Relaxed structures from a DFT study of interstitial H near the interface of monoclinic HfO2(001) on amorphous SiO2

They can include metastable forms and reference structures, such as a clean host or a free molecule. Learned potentials proposed many of the starting structures, and made any amorphous part.

A periodic cell (HHf50O178Si39, charge -1), relaxed in r2SCAN:
268
Lattice="11.4649 0 0 0.1224 11.5557 0 0 0 26.6217" pbc="T T T"
O 0.53 4.069 0.046
O 10.495 1.821 0.099
O 2.874 8.63 0.081
O 7.935 8.831 0.111
O 3.45 11.309 0.077
O 1.158 6.72 0.184
O 6.157 4.154 0.293
O 2.775 2.284 0.502
O 9.646 5.285 0.523
O 0.583 9.301 0.504
O 7.448 0.24 0.622
Hf 5.671 11.397 0.709
O 5.447 7.006 0.756
Hf 3.537 6.771 0.961
Hf 9.993 9.007 0.979
Hf 0.78 2.22 1.222
Hf 7.763 4.478 1.239
Hf 9.121 0.774 1.404
Hf 4.735 3.184 1.389
Hf 2.409 10.088 1.544
Hf 0.134 5.571 1.581
O 3.615 4.882 1.737
Hf 6.825 7.969 1.68
O 1.193 0.303 1.764
O 8.316 2.675 1.799
O 5.867 9.714 1.886
O 10.631 7.341 1.989
O 5.48 1.433 2.358
O 10.134 10.676 2.392
O 0.919 3.761 2.537
O 7.752 6.151 2.455
O 3.298 8.348 2.553
O 10.818 1.733 2.737
O 8.618 8.656 2.72
O 6.301 4.005 2.816
O 1.696 6.266 2.79
O 3.873 10.961 2.755
O 3.556 2.845 3.228
O 10.338 5.105 3.227
O 8.148 0.548 3.283
O 1.255 9.729 3.259
O 5.898 7.57 3.495
Hf 7.151 2.285 3.694
Hf 2.624 4.609 3.696
Hf 9.5 6.961 3.715
Hf 4.846 9.343 3.746
Hf 0.343 11.55 3.658
Hf 3.98 1.043 4.033
Hf 1.78 7.922 4.122
Hf 8.675 10.29 4.104
Hf 10.867 3.34 4.161
Hf 6.329 5.674 4.177
O 1.946 0.776 4.396
O 8.863 3.025 4.498
O 4.33 5.38 4.455
O 11.234 7.55 4.545
O 6.663 10.02 4.45
O 5.878 1.304 5.031
O 10.559 10.543 5.039
O 1.323 3.623 5.093
O 8.233 5.917 5.108
O 3.655 8.238 5.139
O 11.162 1.457 5.339
O 4.384 10.719 5.333
O 6.612 3.769 5.381
O 2.069 6.066 5.389
O 8.96 8.377 5.369
O 3.606 2.022 5.904
O 1.367 8.961 5.895
O 8.291 11.283 5.928
O 10.505 4.361 5.954
O 5.966 6.573 6.047
Hf 1.601 1.72 6.299
Hf 10.86 8.604 6.346
Hf 6.288 10.946 6.304
Hf 8.487 4.039 6.357
Hf 3.933 6.334 6.37
Hf 9.918 0.401 6.724
Hf 5.33 2.729 6.729
Hf 3.111 9.639 6.733
Hf 0.788 5.039 6.788
Hf 7.706 7.336 6.798
O 2.143 11.431 7.027
O 8.983 2.219 7.128
O 4.376 4.51 7.117
O 6.724 9.114 7.093
O 11.317 6.831 7.205
O 10.889 10.257 7.64
O 6.226 1.02 7.659
O 1.665 3.324 7.705
O 4.011 7.937 7.736
O 8.582 5.637 7.757
O 4.78 10.503 7.926
O 0.112 1.266 7.963
O 7.032 3.603 7.991
O 2.453 5.885 8.005
O 9.361 8.18 8.031
O 8.837 0.065 8.527
O 4.302 2.41 8.545
O 2.001 9.281 8.457
O 11.169 4.683 8.609
O 6.683 7.03 8.679
Hf 7.927 1.863 8.917
Hf 1.104 11.091 8.889
Hf 3.344 4.192 8.986
Hf 5.665 8.804 8.958
Hf 10.239 6.491 9.064
Hf 4.711 0.568 9.304
Hf 0.188 2.883 9.4
Hf 2.514 7.531 9.419
Hf 9.383 9.815 9.374
Hf 7.104 5.2 9.45
O 2.71 0.263 9.653
O 7.397 9.523 9.734
O 5.123 4.849 9.831
O 9.655 2.421 9.87
O 0.529 7.088 9.873
O 11.264 10.114 10.206
O 6.607 0.835 10.259
O 2.047 3.171 10.306
O 4.43 7.739 10.338
O 8.997 5.353 10.385
O 7.354 3.277 10.54
O 5.145 10.234 10.523
O 0.472 0.969 10.576
O 2.869 5.595 10.602
O 9.694 7.901 10.726
O 2.115 8.826 10.989
O 4.328 1.598 11.089
O 8.977 10.93 11.163
O 11.267 3.864 11.264
O 6.755 6.076 11.494
Hf 2.325 1.189 11.558
Hf 9.242 3.617 11.595
Hf 7.043 10.447 11.62
Hf 4.717 5.877 11.673
Hf 0.136 8.229 11.681
Hf 6.138 2.193 11.795
Hf 3.83 9.356 11.923
Hf 10.77 11.506 11.866
Hf 1.583 4.646 12.082
O 2.99 11.091 12.319
Hf 8.415 7.018 12.377
O 7.529 8.75 12.381
O 5.003 3.855 12.508
O 1.456 6.816 12.47
O 11.056 9.805 12.72
O 9.628 1.638 12.804
O 7.195 0.656 12.885
O 2.546 2.891 12.865
O 4.347 7.547 12.906
O 7.601 3.064 13.062
O 9.344 4.937 13.094
O 5.426 10.489 13.114
O 0.665 0.715 13.216
O 10.491 7.068 13.177
H 2.533 8.666 13.222
O 3.245 5.494 13.256
Si 2.761 7.139 13.482
O 4.779 1.594 13.626
Si 8.238 1.692 13.65
Si 3.995 3.091 13.559
O 0.458 4.759 13.679
Si 10.584 5.583 13.943
Si 4.993 0.036 14.254
O 8.076 6.926 14.366
O 1.515 9.98 14.423
Si 0.767 11.417 14.579
O 3.881 3.544 15.061
O 2.283 7.449 15.064
O 3.853 11.111 15.101
O 10.704 11.107 15.099
O 8.178 1.658 15.276
O 6.107 0.217 15.408
O 10.379 5.39 15.547
O 8.918 9.147 15.54
Si 1.579 8.832 15.566
O 1.462 0.517 15.845
Si 8.216 7.682 15.761
O 11.48 8.674 15.977
Si 10.307 9.808 16.008
Si 6.865 1.367 16.233
O 5.979 2.727 16.435
O 6.754 7.85 16.415
Si 2.846 11.157 16.35
Si 4.598 3.592 16.489
O 2.409 9.628 16.745
O 4.797 5.163 16.795
O 9.035 6.943 16.988
Si 10.247 5.881 17.073
O 3.52 2.99 17.523
O 10.166 10.341 17.516
O 3.413 0.332 17.614
O 0.158 6.58 17.565
O 7.194 0.783 17.708
O 4.567 7.719 17.673
Si 6.081 8.318 17.787
Si 4.2 6.155 17.931
O 6.327 9.902 17.879
O 2.622 5.988 18.125
O 10 4.723 18.233
Si 3.074 1.716 18.391
O 1.498 1.74 18.723
Si 7.019 11.092 18.726
Si 1.206 6.385 18.766
Si 10.04 10.604 19.085
O 6.657 7.697 19.19
O 4.963 5.673 19.276
O 8.447 10.717 19.418
O 10.731 0.391 19.456
O 1.344 7.743 19.616
O 3.971 1.777 19.721
Si 10.705 4.41 19.691
O 0.652 5.206 19.728
Si 0.371 1.492 19.86
O 10.741 9.399 19.921
O 5.915 11.393 19.868
O 10.999 2.858 19.995
Si 6.139 6.439 20.062
O 7.378 5.454 20.33
Si 0.729 8.938 20.484
O 1.808 10.159 20.453
Si 4.809 0.808 20.694
O 9.798 4.891 20.949
O 1.161 1.028 21.223
O 5.848 1.714 21.526
O 5.474 6.831 21.501
O 3.663 0.019 21.568
Si 8.326 5.025 21.566
Si 2.181 11.264 21.594
O 5.225 4.196 21.986
O 0.56 8.485 22.037
O 7.755 3.6 22.159
Si 6.253 3.006 22.383
Si 5.031 5.699 22.572
O 8.284 6.2 22.707
O 1.702 10.619 23.027
O 3.536 5.825 23.105
Si 0.741 9.331 23.403
O 6.066 2.484 23.913
O 5.992 5.817 23.87
O 10.761 9.796 23.938
Si 7.379 6.6 24.01
O 10.121 0.685 24.324
O 7.091 8.161 24.268
O 11.235 2.967 24.409
O 1.697 4.674 24.352
O 8.267 10.4 24.497
O 3.535 1.422 24.581
Si 3.208 5.17 24.562
O 1.332 8.4 24.584
O 10.694 5.481 24.748
Si 9.797 10.75 24.799
Si 4.808 2.426 24.907
O 4.13 3.882 24.929
Si 0.323 4.344 25.06
Si 11.091 1.592 25.201
O 8.133 6.017 25.325
Si 7.26 9.41 25.307
O 1.126 1.043 25.649
O 3.441 6.217 25.709
O 5.929 10.197 25.725
Si 9.683 6.205 25.778
Si 2.758 1.079 25.969
O 10.133 7.717 25.991
Si 1.374 8.206 26.185
O 5.216 1.823 26.373
O 9.97 10.751 26.414

A periodic cell (HHf50O178Si39, charge -1), relaxed in r2SCAN:
268
Lattice="11.4649 0 0 0.1224 11.5557 0 0 0 26.6217" pbc="T T T"
O 10.489 1.834 0.103
O 0.532 4.077 0.052
O 2.876 8.639 0.089
O 7.935 8.838 0.12
O 3.447 11.315 0.087
O 1.162 6.731 0.193
O 6.152 4.16 0.298
O 2.775 2.29 0.512
O 9.647 5.294 0.536
O 0.585 9.308 0.509
O 7.448 0.249 0.623
Hf 5.671 11.404 0.703
O 5.451 7.01 0.767
Hf 3.539 6.778 0.965
Hf 9.994 9.014 0.984
Hf 0.776 2.229 1.226
Hf 7.757 4.489 1.244
Hf 9.12 0.783 1.405
Hf 4.729 3.191 1.388
Hf 0.136 5.582 1.588
Hf 2.405 10.093 1.554
O 3.608 4.89 1.744
Hf 6.823 7.982 1.689
O 1.188 0.308 1.77
O 8.31 2.685 1.802
O 5.859 9.724 1.89
O 10.636 7.354 2.005
O 5.475 1.441 2.356
O 10.132 10.685 2.397
O 0.918 3.77 2.542
O 7.752 6.16 2.466
O 3.293 8.354 2.565
O 10.814 1.745 2.738
O 8.618 8.664 2.729
O 6.297 4.017 2.82
O 1.69 6.274 2.811
O 3.865 10.966 2.768
O 3.558 2.856 3.236
O 10.338 5.116 3.235
O 8.147 0.557 3.285
O 1.252 9.734 3.278
O 5.896 7.581 3.505
Hf 0.215 0.004 3.661
Hf 7.15 2.296 3.694
Hf 2.624 4.617 3.706
Hf 9.5 6.969 3.724
Hf 4.839 9.35 3.755
Hf 3.978 1.051 4.034
Hf 1.777 7.928 4.141
Hf 8.672 10.299 4.106
Hf 10.867 3.351 4.164
Hf 6.325 5.684 4.185
O 1.941 0.791 4.395
O 8.861 3.04 4.501
O 4.327 5.398 4.463
O 6.658 10.031 4.451
O 11.234 7.545 4.572
O 5.873 1.315 5.028
O 10.556 10.547 5.045
O 1.319 3.632 5.097
O 8.234 5.925 5.121
O 3.653 8.247 5.157
O 11.155 1.464 5.331
O 4.377 10.721 5.347
O 6.61 3.78 5.382
O 2.069 6.074 5.413
O 8.959 8.383 5.382
O 3.601 2.027 5.908
O 1.37 8.952 5.935
O 8.284 11.291 5.925
O 10.506 4.378 5.965
O 5.967 6.577 6.061
Hf 1.595 1.728 6.291
Hf 6.284 10.949 6.304
Hf 8.487 4.049 6.361
Hf 3.932 6.354 6.387
Hf 10.857 8.607 6.364
Hf 9.911 0.403 6.72
Hf 5.327 2.743 6.719
Hf 0.78 5.061 6.805
Hf 7.713 7.337 6.809
Hf 3.112 9.643 6.761
O 2.128 11.427 7.018
O 8.976 2.224 7.122
O 4.361 4.521 7.116
O 6.72 9.113 7.092
O 11.34 6.86 7.264
O 6.217 1.034 7.648
O 10.894 10.262 7.645
O 1.657 3.343 7.703
O 8.588 5.637 7.78
O 4.016 7.945 7.76
O 0.101 1.285 7.937
O 4.786 10.508 7.93
O 7.027 3.611 7.989
O 2.45 5.912 8.045
O 9.363 8.181 8.052
O 8.837 0.067 8.517
O 4.302 2.432 8.537
O 2.03 9.295 8.545
O 11.165 4.708 8.631
O 6.688 7.034 8.689
Hf 7.919 1.856 8.909
Hf 1.088 11.116 8.888
Hf 3.337 4.204 8.978
Hf 5.671 8.8 8.951
Hf 10.257 6.524 9.124
Hf 4.702 0.592 9.284
Hf 0.161 2.884 9.372
Hf 7.125 5.198 9.442
Hf 9.401 9.816 9.394
Hf 2.482 7.536 9.494
O 2.706 0.287 9.621
O 7.395 9.539 9.721
O 5.126 4.894 9.816
O 9.638 2.427 9.857
O 0.539 7.074 9.99
O 6.596 0.828 10.246
O 11.272 10.162 10.209
O 2.024 3.167 10.288
O 8.988 5.384 10.431
O 4.435 7.739 10.378
O 0.466 0.996 10.532
O 7.346 3.283 10.537
O 5.135 10.225 10.516
O 2.88 5.553 10.621
O 9.695 7.934 10.761
O 4.318 1.609 11.057
O 8.961 10.967 11.135
O 2.123 8.769 11.184
O 11.241 3.847 11.253
Hf 2.307 1.222 11.525
O 6.735 6.104 11.501
Hf 9.207 3.594 11.609
Hf 4.729 5.895 11.622
Hf 7.057 10.452 11.608
Hf 6.126 2.168 11.795
Hf 10.755 11.533 11.845
Hf 0.185 8.205 11.893
Hf 3.881 9.438 11.919
Hf 1.537 4.55 12.039
O 2.989 11.114 12.251
O 5.048 3.866 12.428
Hf 8.432 7.023 12.351
O 7.487 8.736 12.351
O 1.539 6.627 12.509
O 10.927 9.849 12.717
O 9.61 1.663 12.784
O 2.57 2.884 12.836
O 7.208 0.632 12.888
O 4.023 7.612 12.95
O 0.667 0.818 13.144
O 7.569 3.043 13.066
O 9.314 4.856 13.146
O 10.49 6.94 13.132
O 5.412 10.522 13.106
O 3.363 5.284 13.318
Si 4.012 3.196 13.525
O 4.821 1.653 13.577
Si 2.746 6.782 13.602
Si 8.232 1.684 13.656
O 0.45 4.65 13.687
H 0.874 8.283 13.74
Si 10.579 5.487 13.957
Si 5.004 0.104 14.24
O 1.633 10.171 14.246
O 8.129 6.996 14.345
Si 0.789 11.527 14.523
O 10.723 11.186 15.032
O 3.929 3.499 15.065
O 2.407 7.392 15.057
O 3.853 11.234 15.071
Si 1.476 8.802 15.168
O 8.204 1.651 15.28
O 6.131 0.228 15.386
O 10.403 5.378 15.566
O 8.88 9.254 15.552
Si 8.238 7.755 15.745
O 1.448 0.572 15.827
O 11.435 8.73 15.821
Si 10.316 9.887 15.947
Si 6.893 1.351 16.242
Si 2.78 11.086 16.264
O 6.764 7.853 16.392
O 6.02 2.711 16.463
Si 4.611 3.527 16.507
O 2.329 9.546 16.473
O 4.787 5.097 16.833
O 9.072 7.009 16.954
Si 10.26 5.927 17.075
O 3.519 2.858 17.476
O 10.246 10.411 17.47
O 3.312 0.173 17.61
O 0.166 6.636 17.561
O 4.571 7.68 17.646
O 7.211 0.746 17.708
Si 6.074 8.3 17.764
Si 4.194 6.126 17.936
O 6.299 9.887 17.871
O 2.616 5.955 18.116
O 9.994 4.774 18.236
Si 3.047 1.59 18.344
O 1.482 1.699 18.71
Si 7.032 11.049 18.72
Si 1.217 6.408 18.756
Si 10.072 10.598 19.046
O 6.655 7.684 19.17
O 4.946 5.674 19.298
O 8.472 10.645 19.367
O 10.707 0.393 19.5
O 1.403 7.747 19.628
O 3.972 1.671 19.658
Si 10.706 4.43 19.684
O 0.641 5.241 19.724
Si 0.366 1.492 19.86
O 10.78 9.38 19.861
O 5.966 11.353 19.9
O 11.013 2.875 19.966
Si 6.135 6.442 20.062
O 7.375 5.457 20.334
Si 0.756 8.944 20.468
O 1.822 10.175 20.454
Si 4.821 0.772 20.679
O 9.795 4.882 20.952
O 1.171 1.043 21.226
O 5.83 1.733 21.489
O 5.484 6.844 21.506
O 3.678 0.013 21.585
Si 8.323 5.021 21.566
Si 2.19 11.278 21.597
O 5.216 4.208 21.986
O 0.558 8.506 22.027
O 7.743 3.599 22.156
Si 6.238 3.007 22.365
Si 5.032 5.712 22.573
O 8.287 6.191 22.714
O 1.703 10.632 23.031
O 3.538 5.842 23.112
Si 0.743 9.342 23.398
O 6.047 2.471 23.893
O 5.991 5.822 23.875
O 10.764 9.802 23.944
Si 7.382 6.598 24.014
O 10.121 0.692 24.33
O 7.1 8.161 24.274
O 11.239 2.975 24.415
O 1.699 4.686 24.359
O 8.27 10.405 24.503
O 3.522 1.427 24.586
Si 3.212 5.179 24.564
O 1.333 8.41 24.585
O 10.695 5.489 24.758
Si 9.801 10.755 24.803
Si 4.8 2.427 24.899
O 4.129 3.886 24.929
Si 0.326 4.353 25.066
Si 11.088 1.601 25.205
O 8.133 6.017 25.334
Si 7.263 9.412 25.31
O 1.121 1.053 25.665
O 3.446 6.221 25.717
O 5.932 10.198 25.727
Si 9.681 6.209 25.787
Si 2.755 1.084 25.977
O 10.132 7.721 26.003
Si 1.377 8.215 26.186
O 5.213 1.828 26.367
O 9.972 10.758 26.42

A periodic cell (HHf50O178Si39, net moment 1 μB), relaxed in r2SCAN:
268
Lattice="11.4649 0 0 0.1224 11.5557 0 0 0 26.6217" pbc="T T T"
O 0.518 4.074 0.04
O 10.477 1.829 0.091
O 2.866 8.636 0.078
O 7.924 8.838 0.108
O 3.433 11.312 0.077
O 1.156 6.725 0.19
O 6.129 4.157 0.288
O 2.761 2.287 0.498
O 9.638 5.288 0.532
O 0.574 9.304 0.498
O 7.436 0.248 0.612
O 5.445 7.007 0.746
Hf 5.661 11.4 0.681
Hf 3.534 6.776 0.941
Hf 9.982 9.013 0.968
Hf 0.764 2.228 1.21
Hf 7.739 4.49 1.225
Hf 9.107 0.784 1.39
Hf 4.708 3.187 1.375
Hf 2.392 10.092 1.538
Hf 0.121 5.579 1.574
O 3.594 4.893 1.739
Hf 6.811 7.983 1.671
O 1.175 0.308 1.762
O 8.292 2.686 1.792
O 5.842 9.723 1.88
O 10.62 7.352 1.992
O 5.459 1.443 2.353
O 10.116 10.687 2.387
O 0.901 3.768 2.532
O 7.736 6.16 2.452
O 3.278 8.351 2.555
O 10.799 1.744 2.729
O 8.602 8.666 2.716
O 6.281 4.02 2.81
O 1.667 6.271 2.81
O 3.846 10.965 2.763
O 3.532 2.851 3.222
O 10.322 5.116 3.229
O 8.129 0.557 3.275
O 1.235 9.733 3.263
O 5.877 7.578 3.489
Hf 0.2 0 3.644
Hf 7.13 2.294 3.676
Hf 2.607 4.616 3.689
Hf 9.484 6.968 3.703
Hf 4.824 9.348 3.737
Hf 3.962 1.051 4.018
Hf 10.848 3.35 4.146
Hf 1.761 7.93 4.12
Hf 8.656 10.3 4.088
Hf 6.308 5.685 4.164
O 1.924 0.787 4.395
O 6.642 10.029 4.446
O 8.842 3.038 4.493
O 4.31 5.39 4.463
O 11.216 7.556 4.555
O 5.855 1.313 5.024
O 10.537 10.548 5.035
O 1.299 3.633 5.09
O 8.211 5.925 5.107
O 3.637 8.246 5.148
O 11.138 1.466 5.328
O 4.36 10.723 5.337
O 6.588 3.779 5.375
O 2.051 6.075 5.407
O 8.938 8.384 5.367
O 3.584 2.039 5.898
O 1.352 8.966 5.913
O 8.268 11.296 5.919
O 10.487 4.375 5.955
O 5.947 6.586 6.047
Hf 1.58 1.733 6.277
Hf 8.468 4.051 6.339
Hf 10.84 8.615 6.336
Hf 6.268 10.957 6.287
Hf 3.916 6.353 6.369
Hf 9.893 0.412 6.701
Hf 5.307 2.745 6.706
Hf 3.096 9.649 6.734
Hf 0.763 5.058 6.778
Hf 7.691 7.342 6.781
O 2.123 11.44 7.027
O 8.957 2.231 7.12
O 4.352 4.527 7.127
O 6.705 9.12 7.091
O 11.303 6.851 7.225
O 6.2 1.044 7.648
O 10.87 10.272 7.635
O 1.643 3.347 7.702
O 8.566 5.648 7.762
O 3.994 7.951 7.756
O 0.087 1.286 7.942
O 4.769 10.516 7.923
O 7.005 3.623 7.985
O 2.434 5.913 8.034
O 9.34 8.189 8.03
O 8.814 0.076 8.514
O 4.272 2.43 8.535
O 1.998 9.296 8.502
O 11.144 4.703 8.616
O 6.658 7.032 8.678
Hf 7.9 1.87 8.896
Hf 5.656 8.804 8.935
Hf 1.076 11.109 8.87
Hf 3.312 4.205 8.968
Hf 10.219 6.509 9.065
Hf 4.693 0.593 9.276
Hf 0.149 2.888 9.364
Hf 7.092 5.202 9.427
Hf 2.484 7.55 9.445
Hf 9.369 9.828 9.351
O 2.694 0.255 9.651
O 7.381 9.528 9.725
O 5.085 4.893 9.848
O 9.625 2.434 9.859
O 0.517 7.097 9.912
O 6.582 0.833 10.245
O 11.249 10.12 10.195
O 2.013 3.17 10.294
O 8.956 5.372 10.394
O 4.42 7.732 10.38
O 0.447 0.985 10.541
O 7.32 3.29 10.527
O 5.124 10.228 10.505
O 2.821 5.595 10.632
O 9.676 7.908 10.732
O 4.306 1.611 11.065
O 2.099 8.829 11.103
O 8.959 10.946 11.136
O 11.242 3.86 11.253
Hf 2.302 1.206 11.52
O 6.707 6.114 11.519
Hf 9.203 3.619 11.584
Hf 4.7 5.914 11.625
Hf 7.048 10.452 11.601
Hf 0.103 8.238 11.706
Hf 6.119 2.188 11.786
Hf 10.745 11.526 11.83
Hf 3.842 9.459 11.89
Hf 1.542 4.582 12.025
O 3.002 11.132 12.33
Hf 8.402 7.024 12.384
O 7.509 8.754 12.381
O 5 3.86 12.473
O 1.45 6.859 12.561
O 11 9.823 12.704
O 9.629 1.648 12.787
O 2.532 2.883 12.838
O 7.199 0.657 12.873
O 7.597 3.064 13.042
O 3.99 7.693 12.982
O 0.685 0.662 13.149
O 9.343 4.928 13.089
O 5.433 10.512 13.081
O 10.478 7.062 13.179
O 3.275 5.378 13.277
Si 3.988 3.112 13.535
O 4.789 1.612 13.593
Si 8.24 1.696 13.639
Si 2.7 6.871 13.585
O 0.469 4.767 13.656
Si 10.58 5.569 13.94
Si 5.017 0.062 14.231
O 1.586 9.835 14.266
O 8.077 6.922 14.37
Si 0.809 11.297 14.47
O 10.754 11.033 15.03
O 3.87 3.507 15.053
O 2.275 7.404 15.058
H 4.958 8.723 15.116
O 3.871 11.126 15.056
O 8.191 1.663 15.263
O 6.123 0.229 15.387
O 10.398 5.363 15.541
Si 1.597 8.805 15.532
O 8.936 9.126 15.548
O 1.465 0.407 15.75
Si 8.24 7.66 15.777
O 11.512 8.662 15.956
Si 10.329 9.791 15.995
Si 6.879 1.374 16.225
Si 2.876 11.14 16.311
O 5.989 2.731 16.416
Si 4.6 3.581 16.479
O 6.788 7.804 16.453
O 2.453 9.599 16.672
O 4.782 5.159 16.761
O 9.081 6.927 16.985
Si 10.281 5.853 17.076
O 3.531 2.977 17.519
O 0.202 6.546 17.544
O 10.215 10.36 17.488
O 3.406 0.325 17.578
O 7.199 0.78 17.694
O 4.582 7.706 17.677
Si 6.094 8.31 17.802
Si 4.225 6.138 17.932
O 6.334 9.897 17.854
O 2.65 5.969 18.145
O 10.024 4.708 18.239
Si 3.078 1.7 18.382
O 1.503 1.722 18.706
Si 7.031 11.082 18.709
Si 1.228 6.369 18.772
Si 10.062 10.599 19.064
O 5.02 5.643 19.248
O 6.663 7.711 19.213
O 8.466 10.698 19.378
O 10.741 0.385 19.455
O 1.357 7.737 19.604
O 3.982 1.742 19.704
Si 10.721 4.4 19.706
O 0.664 5.203 19.739
Si 0.386 1.481 19.858
O 10.757 9.386 19.89
O 5.934 11.376 19.858
O 11.022 2.849 20
Si 6.161 6.433 20.067
O 7.408 5.463 20.341
O 1.82 10.149 20.445
Si 0.738 8.93 20.474
Si 4.824 0.786 20.688
O 9.813 4.875 20.963
O 1.185 1.018 21.214
O 5.859 1.703 21.512
O 5.466 6.816 21.491
Si 8.341 5.015 21.581
Si 2.197 11.25 21.59
O 3.804 11.554 21.564
O 5.224 4.183 21.973
O 0.555 8.483 22.027
O 7.756 3.592 22.161
Si 6.253 2.995 22.373
Si 5.026 5.684 22.563
O 8.294 6.183 22.728
O 1.709 10.609 23.021
O 3.53 5.813 23.092
Si 0.739 9.327 23.395
O 6.051 2.474 23.904
O 5.985 5.803 23.863
O 10.763 9.799 23.935
Si 7.37 6.586 24.016
O 10.108 0.687 24.315
O 1.682 4.685 24.347
O 7.083 8.149 24.268
O 11.224 2.971 24.401
O 8.263 10.392 24.486
O 3.518 1.417 24.575
Si 3.197 5.167 24.55
O 1.324 8.393 24.578
O 10.675 5.482 24.749
Si 9.792 10.749 24.788
Si 4.792 2.422 24.894
O 4.112 3.876 24.925
Si 0.309 4.348 25.053
Si 11.075 1.597 25.191
O 8.112 6.01 25.345
Si 7.253 9.406 25.294
O 1.109 1.05 25.652
O 3.436 6.216 25.698
O 5.922 10.195 25.712
Si 9.667 6.203 25.781
Si 2.742 1.08 25.963
O 10.119 7.715 25.994
Si 1.366 8.209 26.179
O 5.199 1.821 26.364
O 9.96 10.755 26.407
